Relaxed structures from a DFT study of gaseous Pd(PF3)2; name: bis(trifluorophosphine)palladium

They can include metastable forms and fragments. An ion may have rearranged or come apart. Learned potentials proposed many of the starting structures.

The neutral form of Pd(PF3)2 (6 F, 2 P and 1 Pd atoms, singlet), relaxed in ωB97X-D3(BJ):
9
pbc="F F F"
Pd 0.38 -0.739 -0.016
F 1.694 0.602 -2.722
P 1.596 0.711 -1.163
F 1.125 2.199 -1.079
F 3.115 0.953 -0.86
F -2.6 -1.956 0.778
P -1.486 -0.922 1.159
F -1.437 -1.203 2.699
F -2.386 0.355 1.202

The cation of Pd(PF3)2 (6 F, 2 P and 1 Pd atoms, charge +1, doublet), relaxed in ωB97X-D3(BJ):
9
pbc="F F F"
Pd 0.006 -0.002 0.007
F 2.191 0.071 -2.478
P 1.735 0.913 -1.28
F 1.436 2.27 -1.927
F 3.054 1.182 -0.546
F -2.837 -1.624 0.492
P -1.732 -0.914 1.284
F -1.328 -1.979 2.311
F -2.526 0.083 2.137

The anion of Pd(PF3)2 (6 F, 2 P and 1 Pd atoms, charge -1, doublet), relaxed in ωB97X-D3(BJ):
9
pbc="F F F"
Pd 0.331 -0.524 0.09
F 2 0.238 -2.625
P 1.601 0.713 -1.155
F 1.229 2.204 -1.649
F 3.056 1.153 -0.67
F -2.507 -2.023 0.762
P -1.512 -0.849 1.182
F -1.491 -1.137 2.751
F -2.707 0.227 1.315
